Relaxed structures from a DFT study of these cases:
- a 2-atom Mo cluster on bare rutile TiO2(110)
- a single Mo adatom on bare rutile TiO2(110)
- a 3-atom Mo cluster on bare rutile TiO2(110)
- a 4-atom Mo cluster on bare rutile TiO2(110)
- a 5-atom Mo cluster on bare rutile TiO2(110)
- a 6-atom Mo cluster on bare rutile TiO2(110)

They can include metastable forms and reference structures, such as a clean host or a free molecule. Learned potentials proposed many of the starting structures, and made any amorphous part.

A slab (H12Mo6O78Ti36, net moment 1.4 μB), relaxed in r2SCAN+rVV10 with the first 54 atoms held:
132
Lattice="10.9719 0 0 3.3121 10.4601 0 0 0 28.6" pbc="T T F"
H 0.693 0.504 2
H 3.074 2.247 2
H 5.455 3.991 2
H 7.836 5.734 2
H 10.216 7.477 2
H 12.597 9.221 2
H 6.2 1.511 2.433
O 2.484 1.582 2.391
O 4.865 3.325 2.391
H 8.581 3.255 2.433
H 10.962 4.998 2.433
O 7.245 5.068 2.391
H 2.371 6.741 2.433
O 9.626 6.812 2.391
H 4.751 8.485 2.433
O 12.007 8.555 2.391
H 7.132 10.228 2.433
O 3.415 10.298 2.391
O 6.676 0.872 3.001
O 9.057 2.615 3.001
O 11.438 4.358 3.001
O 2.846 6.102 3.001
O 5.227 7.845 3.001
O 7.608 9.588 3.001
Ti 0 0 4.27
Ti 5.486 0 4.27
O 9.032 0.152 4.27
O 4.321 1.591 4.27
Ti 2.381 1.743 4.27
Ti 7.867 1.743 4.27
O 11.413 1.895 4.27
O 6.701 3.335 4.27
Ti 4.761 3.487 4.27
Ti 10.247 3.487 4.27
O 2.821 3.639 4.27
O 9.082 5.078 4.27
Ti 1.656 5.23 4.27
Ti 7.142 5.23 4.27
O 5.202 5.382 4.27
O 11.463 6.822 4.27
Ti 4.037 6.973 4.27
Ti 9.523 6.973 4.27
O 7.583 7.125 4.27
O 2.871 8.565 4.27
Ti 6.417 8.717 4.27
Ti 11.903 8.717 4.27
O 9.964 8.869 4.27
O 5.252 10.308 4.27
O 6.676 0.872 5.538
O 9.057 2.615 5.538
O 11.438 4.358 5.538
O 2.846 6.102 5.538
O 5.227 7.845 5.538
O 7.608 9.588 5.538
O 2.407 1.729 6.299
O 4.768 3.467 6.307
O 7.169 5.229 6.304
O 9.536 6.965 6.306
O 11.939 8.719 6.295
O 3.315 10.44 6.292
Ti 5.96 4.344 7.445
Ti 1.152 0.834 7.486
Ti 3.546 2.571 7.487
Ti 9.059 2.611 7.539
O 7.113 2.769 7.524
O 2.415 4.176 7.537
O 9.511 4.53 7.544
O 4.816 5.929 7.525
Ti 8.374 6.117 7.463
O 11.894 6.248 7.55
Ti 10.792 7.885 7.483
O 9.557 9.43 7.545
O 8.628 0.722 7.585
Ti 6.674 0.859 7.555
O 4.737 1.015 7.568
O 11.007 2.457 7.554
Ti 11.448 4.36 7.551
Ti 2.867 6.077 7.555
O 7.196 7.68 7.553
Ti 5.254 7.843 7.554
O 3.305 7.976 7.598
Ti 13.116 9.578 7.601
O 5.693 9.727 7.573
Ti 7.623 9.577 7.671
O 11.86 8.703 8.809
O 3.381 10.444 8.779
O 2.42 1.73 8.862
O 4.799 3.486 8.853
O 7.145 5.22 8.852
O 9.516 6.991 8.88
O 6.603 0.901 9.544
O 8.987 2.733 9.502
O 11.439 4.388 9.546
O 2.909 5.97 9.518
O 5.336 7.773 9.552
O 7.65 9.562 9.632
Ti 4.858 3.502 10.647
Ti 7.093 5.2 10.646
O 2.927 8.514 10.643
Ti 0.027 0.04 10.747
O 9.017 0.181 10.656
Ti 2.491 1.766 10.706
O 11.453 1.964 10.743
Ti 4.11 6.887 10.7
Ti 9.452 6.978 10.673
Ti 7.743 1.744 10.752
Ti 10.139 3.596 10.754
Ti 11.937 8.674 10.805
Ti 1.707 5.084 10.904
O 2.914 3.615 11.029
O 9.053 5.113 11.046
O 11.391 6.718 10.977
Ti 6.441 8.642 11.046
Ti 8.727 10.442 11.041
O 4.381 1.62 11.065
O 6.744 3.345 11.097
O 5.21 5.367 11.094
O 7.568 7.076 11.096
O 5.349 10.375 11.058
O 9.908 8.771 11.201
O 6.906 0.732 12.112
O 9.254 2.43 12.07
O 11.502 4.229 12.134
O 2.722 6.27 12.078
O 5.001 8.002 12.117
O 7.577 9.596 12.192
Mo 9.32 0.306 12.685
Mo 2.747 8.467 12.69
Mo 11.288 1.98 12.783
Mo 11.78 6.917 13.032
Mo 4.527 10.349 13.003
Mo 10.9 8.944 13.131

A slab (H12Mo6O78Ti36), relaxed in r2SCAN+rVV10 with the first 54 atoms held:
132
Lattice="10.9719 0 0 3.3121 10.4601 0 0 0 28.6" pbc="T T F"
H 0.693 0.504 2
H 3.074 2.247 2
H 5.455 3.991 2
H 7.836 5.734 2
H 10.216 7.477 2
H 12.597 9.221 2
H 6.2 1.511 2.433
O 2.484 1.582 2.391
O 4.865 3.325 2.391
H 8.581 3.255 2.433
H 10.962 4.998 2.433
O 7.245 5.068 2.391
H 2.371 6.741 2.433
O 9.626 6.812 2.391
H 4.751 8.485 2.433
O 12.007 8.555 2.391
H 7.132 10.228 2.433
O 3.415 10.298 2.391
O 6.676 0.872 3.001
O 9.057 2.615 3.001
O 11.438 4.358 3.001
O 2.846 6.102 3.001
O 5.227 7.845 3.001
O 7.608 9.588 3.001
Ti 0 0 4.27
Ti 5.486 0 4.27
O 9.032 0.152 4.27
O 4.321 1.591 4.27
Ti 2.381 1.743 4.27
Ti 7.867 1.743 4.27
O 11.413 1.895 4.27
O 6.701 3.335 4.27
Ti 4.761 3.487 4.27
Ti 10.247 3.487 4.27
O 2.821 3.639 4.27
O 9.082 5.078 4.27
Ti 1.656 5.23 4.27
Ti 7.142 5.23 4.27
O 5.202 5.382 4.27
O 11.463 6.822 4.27
Ti 4.037 6.973 4.27
Ti 9.523 6.973 4.27
O 7.583 7.125 4.27
O 2.871 8.565 4.27
Ti 6.417 8.717 4.27
Ti 11.903 8.717 4.27
O 9.964 8.869 4.27
O 5.252 10.308 4.27
O 6.676 0.872 5.538
O 9.057 2.615 5.538
O 11.438 4.358 5.538
O 2.846 6.102 5.538
O 5.227 7.845 5.538
O 7.608 9.588 5.538
O 0.036 0.003 6.3
O 2.4 1.734 6.323
O 4.762 3.464 6.317
O 7.15 5.212 6.313
O 9.538 6.96 6.311
O 11.921 8.705 6.298
Ti 8.333 6.084 7.449
Ti 13.15 9.611 7.435
O 8.645 0.713 7.538
Ti 9.057 2.611 7.527
Ti 5.913 4.312 7.466
Ti 11.46 4.358 7.509
O 4.803 5.93 7.548
O 11.886 6.265 7.547
O 7.187 7.665 7.542
Ti 5.238 7.825 7.527
Ti 10.747 7.852 7.461
O 3.306 8.003 7.549
O 9.577 9.417 7.536
Ti 7.63 9.587 7.509
Ti 1.246 0.894 7.56
Ti 6.704 0.866 7.614
O 4.756 1.017 7.591
O 11 2.454 7.58
Ti 3.548 2.579 7.582
O 7.119 2.765 7.559
O 2.423 4.204 7.581
O 9.494 4.514 7.553
Ti 2.865 6.108 7.613
O 5.677 9.723 7.591
O 2.387 1.733 8.841
O 11.911 8.709 8.837
O 14.256 10.425 8.832
O 4.798 3.5 8.873
O 7.16 5.229 8.874
O 9.534 6.968 8.861
O 11.421 4.428 9.51
O 7.693 9.519 9.51
O 6.775 0.841 9.589
O 8.983 2.646 9.587
O 2.87 6.173 9.589
O 5.258 7.734 9.588
Ti 10.173 3.569 10.637
Ti 7.159 5.223 10.648
Ti 9.554 6.977 10.636
Ti 6.493 8.594 10.637
Ti 11.932 8.718 10.631
Ti 4.817 3.506 10.726
Ti 14.16 10.349 10.655
O 4.391 1.618 10.808
O 11.339 1.857 10.77
O 2.887 3.67 10.811
Ti 12.643 5.355 10.804
O 5.212 10.222 10.769
Ti 8.942 10.41 10.807
Ti 2.349 1.699 10.854
O 9.091 5.115 11.02
O 11.427 6.818 11.03
O 7.64 7.096 11.025
O 9.97 8.809 11.035
O 8.972 0.108 11.072
Ti 7.909 1.753 11.147
O 6.757 3.394 11.05
O 5.295 5.389 11.055
Ti 4.079 6.982 11.147
O 2.831 8.493 11.067
O 9.33 2.545 12.143
O 11.611 4.204 12.071
O 5.261 8.1 12.144
O 7.532 9.774 12.07
O 6.528 0.957 12.151
O 2.902 5.907 12.151
Mo 11.414 2.1 12.812
Mo 5.464 10.218 12.813
Mo 4.081 1.299 12.885
Mo 2.492 3.477 12.884
Mo 0.569 0.397 14.399
Mo 2.58 1.867 14.697

A slab (H12Mo6O78Ti36, net moment 1.5 μB), relaxed in r2SCAN+rVV10 with the first 54 atoms held:
132
Lattice="10.9719 0 0 3.3121 10.4601 0 0 0 28.6" pbc="T T F"
H 0.693 0.504 2
H 3.074 2.247 2
H 5.455 3.991 2
H 7.836 5.734 2
H 10.216 7.477 2
H 12.597 9.221 2
H 6.2 1.511 2.433
O 2.484 1.582 2.391
O 4.865 3.325 2.391
H 8.581 3.255 2.433
H 10.962 4.998 2.433
O 7.245 5.068 2.391
H 2.371 6.741 2.433
O 9.626 6.812 2.391
H 4.751 8.485 2.433
O 12.007 8.555 2.391
H 7.132 10.228 2.433
O 3.415 10.298 2.391
O 6.676 0.872 3.001
O 9.057 2.615 3.001
O 11.438 4.358 3.001
O 2.846 6.102 3.001
O 5.227 7.845 3.001
O 7.608 9.588 3.001
Ti 0 0 4.27
Ti 5.486 0 4.27
O 9.032 0.152 4.27
O 4.321 1.591 4.27
Ti 2.381 1.743 4.27
Ti 7.867 1.743 4.27
O 11.413 1.895 4.27
O 6.701 3.335 4.27
Ti 4.761 3.487 4.27
Ti 10.247 3.487 4.27
O 2.821 3.639 4.27
O 9.082 5.078 4.27
Ti 1.656 5.23 4.27
Ti 7.142 5.23 4.27
O 5.202 5.382 4.27
O 11.463 6.822 4.27
Ti 4.037 6.973 4.27
Ti 9.523 6.973 4.27
O 7.583 7.125 4.27
O 2.871 8.565 4.27
Ti 6.417 8.717 4.27
Ti 11.903 8.717 4.27
O 9.964 8.869 4.27
O 5.252 10.308 4.27
O 6.676 0.872 5.538
O 9.057 2.615 5.538
O 11.438 4.358 5.538
O 2.846 6.102 5.538
O 5.227 7.845 5.538
O 7.608 9.588 5.538
O 2.389 1.723 6.308
O 4.776 3.472 6.303
O 7.16 5.217 6.287
O 9.569 6.981 6.294
O 11.918 8.704 6.329
O 3.316 10.438 6.318
Ti 1.163 0.831 7.45
Ti 8.394 6.126 7.414
Ti 6.697 0.874 7.529
O 4.735 1.03 7.542
O 11.016 2.439 7.547
Ti 3.58 2.601 7.456
O 7.126 2.777 7.541
O 2.43 4.178 7.53
Ti 5.986 4.364 7.459
O 4.816 5.93 7.529
Ti 2.872 6.097 7.529
O 7.193 7.686 7.543
O 8.634 0.711 7.566
Ti 11.447 4.339 7.576
O 9.517 4.512 7.556
O 11.89 6.24 7.589
Ti 10.771 7.868 7.597
O 3.303 7.991 7.577
O 9.556 9.427 7.578
Ti 13.057 9.541 7.572
Ti 7.609 9.579 7.576
O 5.669 9.74 7.558
Ti 9.077 2.611 7.669
Ti 5.247 7.84 7.668
O 4.773 3.48 8.845
O 7.145 5.217 8.817
O 9.497 6.939 8.807
O 0.028 0.005 8.883
O 2.395 1.738 8.864
O 11.928 8.718 8.872
O 6.68 0.939 9.493
O 2.937 6.05 9.492
O 9.089 2.632 9.572
O 11.491 4.257 9.56
O 5.278 7.836 9.571
O 7.552 9.636 9.56
Ti 2.392 1.73 10.642
Ti 4.801 3.495 10.633
Ti 7.16 5.221 10.61
Ti 9.399 6.861 10.637
Ti 0.032 0.001 10.693
Ti 5.471 0.108 10.65
Ti 1.777 5.154 10.651
O 11.416 6.704 10.759
O 9.86 8.83 10.761
Ti 7.925 1.843 10.915
Ti 4.172 6.969 10.916
Ti 11.837 8.646 10.942
O 9.126 0.188 10.999
O 4.324 1.625 11
O 11.497 1.888 11.05
O 6.662 3.321 11.017
O 2.876 3.602 11.005
O 9.05 5.017 10.993
O 5.199 5.319 11.023
O 7.537 7.083 11
O 2.955 8.614 10.996
O 5.293 10.361 11.045
Ti 10.317 3.509 11.114
Ti 6.482 8.747 11.114
O 6.804 0.719 12.037
O 2.76 6.241 12.036
O 9.097 2.571 12.146
O 11.458 4.566 12.148
O 5.218 7.869 12.146
O 7.833 9.517 12.149
Mo 11.505 6.612 12.858
Mo 9.798 8.943 12.859
Mo 13.334 8.095 13.088
Mo 11.763 10.238 13.089
Mo 9.812 7.161 14.39
Mo 11.73 8.566 14.861

A slab (H12Mo6O78Ti36), relaxed in PBEsol with the first 54 atoms held:
132
Lattice="10.9719 0 0 3.3121 10.4601 0 0 0 28.6" pbc="T T F"
H 0.693 0.504 2
H 3.074 2.247 2
H 5.455 3.991 2
H 7.836 5.734 2
H 10.216 7.477 2
H 12.597 9.221 2
H 6.2 1.511 2.433
O 2.484 1.582 2.391
O 4.865 3.325 2.391
H 8.581 3.255 2.433
H 10.962 4.998 2.433
O 7.245 5.068 2.391
H 2.371 6.741 2.433
O 9.626 6.812 2.391
H 4.751 8.485 2.433
O 12.007 8.555 2.391
H 7.132 10.228 2.433
O 3.415 10.298 2.391
O 6.676 0.872 3.001
O 9.057 2.615 3.001
O 11.438 4.358 3.001
O 2.846 6.102 3.001
O 5.227 7.845 3.001
O 7.608 9.588 3.001
Ti 0 0 4.27
Ti 5.486 0 4.27
O 9.032 0.152 4.27
O 4.321 1.591 4.27
Ti 2.381 1.743 4.27
Ti 7.867 1.743 4.27
O 11.413 1.895 4.27
O 6.701 3.335 4.27
Ti 4.761 3.487 4.27
Ti 10.247 3.487 4.27
O 2.821 3.639 4.27
O 9.082 5.078 4.27
Ti 1.656 5.23 4.27
Ti 7.142 5.23 4.27
O 5.202 5.382 4.27
O 11.463 6.822 4.27
Ti 4.037 6.973 4.27
Ti 9.523 6.973 4.27
O 7.583 7.125 4.27
O 2.871 8.565 4.27
Ti 6.417 8.717 4.27
Ti 11.903 8.717 4.27
O 9.964 8.869 4.27
O 5.252 10.308 4.27
O 6.676 0.872 5.538
O 9.057 2.615 5.538
O 11.438 4.358 5.538
O 2.846 6.102 5.538
O 5.227 7.845 5.538
O 7.608 9.588 5.538
O 2.408 1.725 6.305
O 4.767 3.47 6.321
O 7.171 5.229 6.32
O 9.539 6.966 6.316
O 11.941 8.717 6.3
O 3.315 10.439 6.294
Ti 5.958 4.341 7.436
Ti 1.147 0.836 7.487
Ti 6.673 0.858 7.546
Ti 3.531 2.56 7.494
Ti 9.057 2.61 7.519
O 7.111 2.771 7.53
O 2.414 4.173 7.54
Ti 11.449 4.365 7.528
O 9.512 4.533 7.549
O 4.82 5.927 7.536
Ti 2.871 6.073 7.548
Ti 8.385 6.125 7.467
Ti 5.254 7.844 7.543
Ti 10.798 7.888 7.489
O 8.63 0.723 7.589
O 4.737 1.016 7.571
O 11.007 2.458 7.558
O 11.896 6.249 7.555
O 7.198 7.678 7.561
O 3.305 7.972 7.601
O 9.557 9.429 7.55
Ti 13.118 9.576 7.59
O 5.695 9.728 7.575
Ti 7.623 9.576 7.656
O 11.858 8.704 8.814
O 3.385 10.435 8.774
O 2.424 1.734 8.877
O 4.797 3.482 8.874
O 7.15 5.228 8.881
O 9.512 6.998 8.904
O 8.978 2.741 9.503
O 2.906 5.956 9.534
O 6.601 0.9 9.554
O 11.441 4.406 9.559
O 5.342 7.779 9.567
O 7.658 9.556 9.651
O 9.024 0.182 10.635
Ti 4.827 3.464 10.644
Ti 7.126 5.232 10.648
O 2.916 8.508 10.619
Ti 0.029 0.039 10.72
Ti 7.735 1.746 10.75
Ti 2.475 1.783 10.726
O 11.433 1.959 10.685
Ti 10.14 3.598 10.704
Ti 4.111 6.885 10.687
Ti 9.455 6.988 10.694
Ti 11.937 8.676 10.792
Ti 1.703 5.094 10.919
O 5.231 5.343 11.045
O 11.382 6.708 11
Ti 8.726 10.423 11.041
O 4.399 1.632 11.086
O 6.725 3.372 11.056
O 2.945 3.634 11.062
O 9.037 5.103 11.065
O 7.542 7.062 11.131
Ti 6.427 8.656 11.054
O 5.348 10.386 11.086
O 9.91 8.774 11.262
O 6.939 0.737 12.123
O 9.25 2.42 12.068
O 11.53 4.171 12.142
O 2.734 6.295 12.093
O 4.967 8.024 12.128
O 7.57 9.603 12.2
Mo 9.311 0.309 12.64
Mo 2.773 8.489 12.645
Mo 11.266 2.005 12.693
Mo 11.818 6.949 13.012
Mo 4.517 10.374 12.99
Mo 10.932 8.963 13.147

A slab (H12Mo6O78Ti36, net moment 0.7 μB), relaxed in rev-vdW-DF2 with the first 54 atoms held:
132
Lattice="10.9719 0 0 3.3121 10.4601 0 0 0 28.6" pbc="T T F"
H 0.693 0.504 2
H 3.074 2.247 2
H 5.455 3.991 2
H 7.836 5.734 2
H 10.216 7.477 2
H 12.597 9.221 2
H 6.2 1.511 2.433
O 2.484 1.582 2.391
O 4.865 3.325 2.391
H 8.581 3.255 2.433
H 10.962 4.998 2.433
O 7.245 5.068 2.391
H 2.371 6.741 2.433
O 9.626 6.812 2.391
H 4.751 8.485 2.433
O 12.007 8.555 2.391
H 7.132 10.228 2.433
O 3.415 10.298 2.391
O 6.676 0.872 3.001
O 9.057 2.615 3.001
O 11.438 4.358 3.001
O 2.846 6.102 3.001
O 5.227 7.845 3.001
O 7.608 9.588 3.001
Ti 0 0 4.27
Ti 5.486 0 4.27
O 9.032 0.152 4.27
O 4.321 1.591 4.27
Ti 2.381 1.743 4.27
Ti 7.867 1.743 4.27
O 11.413 1.895 4.27
O 6.701 3.335 4.27
Ti 4.761 3.487 4.27
Ti 10.247 3.487 4.27
O 2.821 3.639 4.27
O 9.082 5.078 4.27
Ti 1.656 5.23 4.27
Ti 7.142 5.23 4.27
O 5.202 5.382 4.27
O 11.463 6.822 4.27
Ti 4.037 6.973 4.27
Ti 9.523 6.973 4.27
O 7.583 7.125 4.27
O 2.871 8.565 4.27
Ti 6.417 8.717 4.27
Ti 11.903 8.717 4.27
O 9.964 8.869 4.27
O 5.252 10.308 4.27
O 6.676 0.872 5.538
O 9.057 2.615 5.538
O 11.438 4.358 5.538
O 2.846 6.102 5.538
O 5.227 7.845 5.538
O 7.608 9.588 5.538
O 2.405 1.725 6.315
O 4.768 3.47 6.327
O 7.171 5.231 6.326
O 9.54 6.967 6.324
O 11.942 8.72 6.316
O 3.314 10.435 6.31
Ti 1.147 0.827 7.505
Ti 3.544 2.564 7.501
Ti 9.059 2.612 7.548
O 7.11 2.772 7.549
Ti 5.965 4.344 7.463
Ti 8.384 6.124 7.486
Ti 10.798 7.887 7.51
O 8.63 0.72 7.61
Ti 6.675 0.855 7.572
O 4.735 1.018 7.595
O 11.009 2.455 7.576
O 2.416 4.172 7.559
Ti 11.45 4.359 7.565
O 9.509 4.532 7.568
O 4.82 5.929 7.553
Ti 2.868 6.074 7.574
O 11.893 6.25 7.576
O 7.197 7.678 7.584
Ti 5.254 7.842 7.565
O 3.304 7.977 7.627
O 9.557 9.427 7.572
Ti 13.115 9.575 7.634
O 5.692 9.731 7.601
Ti 7.624 9.575 7.726
O 3.379 10.448 8.825
O 2.424 1.728 8.904
O 4.798 3.487 8.902
O 7.146 5.224 8.906
O 9.511 6.998 8.928
O 11.859 8.701 8.858
O 8.987 2.731 9.536
O 6.606 0.894 9.586
O 11.439 4.39 9.588
O 2.903 5.961 9.557
O 5.339 7.781 9.602
O 7.658 9.556 9.687
O 9.019 0.176 10.715
Ti 2.489 1.766 10.74
Ti 4.834 3.48 10.686
Ti 7.116 5.22 10.691
Ti 4.103 6.88 10.728
Ti 9.456 6.985 10.726
O 2.922 8.512 10.688
Ti 0.027 0.041 10.794
Ti 7.736 1.742 10.795
O 11.451 1.965 10.794
Ti 10.135 3.589 10.779
Ti 11.934 8.668 10.859
Ti 1.698 5.084 10.961
O 11.386 6.713 11.047
O 4.391 1.625 11.133
O 6.731 3.362 11.118
O 2.924 3.618 11.101
O 9.046 5.11 11.114
O 5.223 5.353 11.113
Ti 6.421 8.639 11.114
O 5.345 10.383 11.148
Ti 8.73 10.428 11.114
O 7.555 7.066 11.177
O 9.912 8.768 11.313
O 9.243 2.433 12.125
O 2.733 6.268 12.14
O 6.907 0.748 12.179
O 11.511 4.212 12.203
O 4.989 7.997 12.188
O 7.569 9.599 12.271
Mo 9.32 0.31 12.743
Mo 2.761 8.467 12.736
Mo 11.271 1.987 12.833
Mo 11.805 6.919 13.104
Mo 4.529 10.367 13.089
Mo 10.918 8.938 13.242

A slab (H12Mo6O78Ti36, net moment 0.5 μB), relaxed in PBEsol with the first 54 atoms held:
132
Lattice="10.9719 0 0 3.3121 10.4601 0 0 0 28.6" pbc="T T F"
H 0.693 0.504 2
H 3.074 2.247 2
H 5.455 3.991 2
H 7.836 5.734 2
H 10.216 7.477 2
H 12.597 9.221 2
H 6.2 1.511 2.433
O 2.484 1.582 2.391
O 4.865 3.325 2.391
H 8.581 3.255 2.433
H 10.962 4.998 2.433
O 7.245 5.068 2.391
H 2.371 6.741 2.433
O 9.626 6.812 2.391
H 4.751 8.485 2.433
O 12.007 8.555 2.391
H 7.132 10.228 2.433
O 3.415 10.298 2.391
O 6.676 0.872 3.001
O 9.057 2.615 3.001
O 11.438 4.358 3.001
O 2.846 6.102 3.001
O 5.227 7.845 3.001
O 7.608 9.588 3.001
Ti 0 0 4.27
Ti 5.486 0 4.27
O 9.032 0.152 4.27
O 4.321 1.591 4.27
Ti 2.381 1.743 4.27
Ti 7.867 1.743 4.27
O 11.413 1.895 4.27
O 6.701 3.335 4.27
Ti 4.761 3.487 4.27
Ti 10.247 3.487 4.27
O 2.821 3.639 4.27
O 9.082 5.078 4.27
Ti 1.656 5.23 4.27
Ti 7.142 5.23 4.27
O 5.202 5.382 4.27
O 11.463 6.822 4.27
Ti 4.037 6.973 4.27
Ti 9.523 6.973 4.27
O 7.583 7.125 4.27
O 2.871 8.565 4.27
Ti 6.417 8.717 4.27
Ti 11.903 8.717 4.27
O 9.964 8.869 4.27
O 5.252 10.308 4.27
O 6.676 0.872 5.538
O 9.057 2.615 5.538
O 11.438 4.358 5.538
O 2.846 6.102 5.538
O 5.227 7.845 5.538
O 7.608 9.588 5.538
O 2.387 1.722 6.316
O 4.773 3.469 6.31
O 7.165 5.219 6.299
O 9.573 6.985 6.305
O 11.915 8.701 6.337
O 3.313 10.436 6.327
Ti 5.98 4.362 7.446
Ti 8.4 6.134 7.417
Ti 1.161 0.833 7.455
Ti 6.696 0.878 7.516
O 4.736 1.032 7.546
O 11.014 2.437 7.546
Ti 3.572 2.599 7.461
O 7.126 2.778 7.543
O 2.432 4.179 7.533
O 4.818 5.93 7.53
Ti 2.872 6.097 7.516
O 8.633 0.712 7.568
Ti 11.444 4.34 7.556
O 9.515 4.513 7.564
O 11.891 6.24 7.598
O 7.194 7.684 7.551
Ti 10.772 7.873 7.61
O 3.303 7.991 7.58
O 9.557 9.428 7.587
Ti 13.058 9.543 7.562
Ti 7.607 9.581 7.556
O 5.667 9.739 7.558
Ti 9.076 2.61 7.662
Ti 5.245 7.841 7.661
O 7.134 5.209 8.837
O 9.498 6.939 8.824
O 0.028 0.004 8.899
O 2.394 1.737 8.873
O 4.773 3.479 8.856
O 11.936 8.724 8.881
O 6.684 0.952 9.501
O 2.95 6.05 9.5
O 9.093 2.623 9.584
O 11.495 4.239 9.558
O 5.271 7.843 9.583
O 7.535 9.645 9.559
Ti 5.466 0.113 10.62
Ti 2.393 1.731 10.648
Ti 4.787 3.484 10.635
Ti 1.779 5.145 10.619
Ti 7.127 5.197 10.607
Ti 0.043 0.009 10.699
O 11.416 6.701 10.715
Ti 9.418 6.873 10.653
O 9.856 8.831 10.718
Ti 7.931 1.829 10.93
O 9.027 5.04 10.944
Ti 4.16 6.979 10.929
Ti 11.84 8.648 10.922
O 9.13 0.188 11.048
O 4.327 1.625 11.014
O 6.67 3.336 11.025
O 2.877 3.604 11.018
O 5.216 5.322 11.029
O 7.553 7.054 10.952
O 2.956 8.617 11.043
O 11.493 1.891 11.07
Ti 10.313 3.489 11.088
Ti 6.463 8.749 11.088
O 5.294 10.356 11.065
O 6.797 0.705 12.038
O 2.745 6.238 12.037
O 9.089 2.607 12.144
O 11.428 4.583 12.132
O 5.248 7.85 12.143
O 7.841 9.482 12.135
Mo 11.467 6.582 12.799
Mo 9.757 8.912 12.801
Mo 13.284 8.057 13.077
Mo 11.712 10.2 13.077
Mo 9.756 7.117 14.322
Mo 11.641 8.499 14.83

A slab (H12Mo6O78Ti36, net moment 0.5 μB), relaxed in rev-vdW-DF2 with the first 54 atoms held:
132
Lattice="10.9719 0 0 3.3121 10.4601 0 0 0 28.6" pbc="T T F"
H 0.693 0.504 2
H 3.074 2.247 2
H 5.455 3.991 2
H 7.836 5.734 2
H 10.216 7.477 2
H 12.597 9.221 2
H 6.2 1.511 2.433
O 2.484 1.582 2.391
O 4.865 3.325 2.391
H 8.581 3.255 2.433
H 10.962 4.998 2.433
O 7.245 5.068 2.391
H 2.371 6.741 2.433
O 9.626 6.812 2.391
H 4.751 8.485 2.433
O 12.007 8.555 2.391
H 7.132 10.228 2.433
O 3.415 10.298 2.391
O 6.676 0.872 3.001
O 9.057 2.615 3.001
O 11.438 4.358 3.001
O 2.846 6.102 3.001
O 5.227 7.845 3.001
O 7.608 9.588 3.001
Ti 0 0 4.27
Ti 5.486 0 4.27
O 9.032 0.152 4.27
O 4.321 1.591 4.27
Ti 2.381 1.743 4.27
Ti 7.867 1.743 4.27
O 11.413 1.895 4.27
O 6.701 3.335 4.27
Ti 4.761 3.487 4.27
Ti 10.247 3.487 4.27
O 2.821 3.639 4.27
O 9.082 5.078 4.27
Ti 1.656 5.23 4.27
Ti 7.142 5.23 4.27
O 5.202 5.382 4.27
O 11.463 6.822 4.27
Ti 4.037 6.973 4.27
Ti 9.523 6.973 4.27
O 7.583 7.125 4.27
O 2.871 8.565 4.27
Ti 6.417 8.717 4.27
Ti 11.903 8.717 4.27
O 9.964 8.869 4.27
O 5.252 10.308 4.27
O 6.676 0.872 5.538
O 9.057 2.615 5.538
O 11.438 4.358 5.538
O 2.846 6.102 5.538
O 5.227 7.845 5.538
O 7.608 9.588 5.538
O 2.389 1.724 6.328
O 4.772 3.469 6.324
O 7.161 5.218 6.31
O 9.572 6.984 6.317
O 3.313 10.437 6.34
O 11.92 8.705 6.354
Ti 8.398 6.128 7.429
Ti 1.166 0.833 7.469
Ti 6.698 0.874 7.531
Ti 3.576 2.597 7.489
Ti 5.98 4.357 7.473
Ti 2.874 6.096 7.53
O 8.634 0.71 7.59
O 4.736 1.032 7.57
O 11.016 2.439 7.572
O 7.124 2.778 7.567
O 2.431 4.179 7.557
Ti 11.446 4.338 7.584
O 9.512 4.516 7.588
O 4.816 5.928 7.555
O 11.889 6.243 7.616
O 7.194 7.681 7.575
Ti 10.782 7.873 7.629
O 3.301 7.993 7.603
O 9.558 9.425 7.604
Ti 13.059 9.542 7.597
Ti 7.609 9.576 7.584
O 5.667 9.741 7.584
Ti 9.076 2.608 7.711
Ti 5.245 7.84 7.71
O 0.028 0.006 8.934
O 2.394 1.738 8.912
O 4.772 3.48 8.896
O 7.135 5.212 8.872
O 9.501 6.943 8.855
O 11.932 8.721 8.926
O 6.687 0.94 9.537
O 2.94 6.057 9.538
O 9.088 2.619 9.623
O 11.49 4.253 9.604
O 5.265 7.841 9.623
O 7.547 9.637 9.605
Ti 0.043 0.011 10.737
Ti 5.481 0.111 10.672
Ti 2.394 1.733 10.695
Ti 4.784 3.484 10.685
Ti 1.781 5.163 10.671
Ti 7.13 5.201 10.651
Ti 9.424 6.88 10.675
O 11.413 6.705 10.806
O 9.858 8.828 10.809
Ti 7.932 1.83 10.989
O 9.034 5.045 10.994
Ti 4.16 6.982 10.989
O 7.559 7.061 11.001
Ti 11.848 8.655 11.007
O 9.13 0.189 11.107
O 4.33 1.622 11.069
O 11.489 1.893 11.122
O 6.672 3.337 11.073
O 2.874 3.61 11.075
O 5.217 5.325 11.079
O 2.957 8.618 11.103
O 5.294 10.353 11.117
Ti 10.321 3.502 11.16
Ti 6.475 8.754 11.16
O 6.791 0.718 12.101
O 2.754 6.23 12.101
O 9.083 2.613 12.214
O 11.428 4.573 12.22
O 5.252 7.845 12.215
O 7.83 9.487 12.22
Mo 11.456 6.577 12.92
Mo 9.748 8.907 12.921
Mo 13.288 8.053 13.177
Mo 11.708 10.209 13.178
Mo 9.759 7.123 14.475
Mo 11.66 8.515 14.956
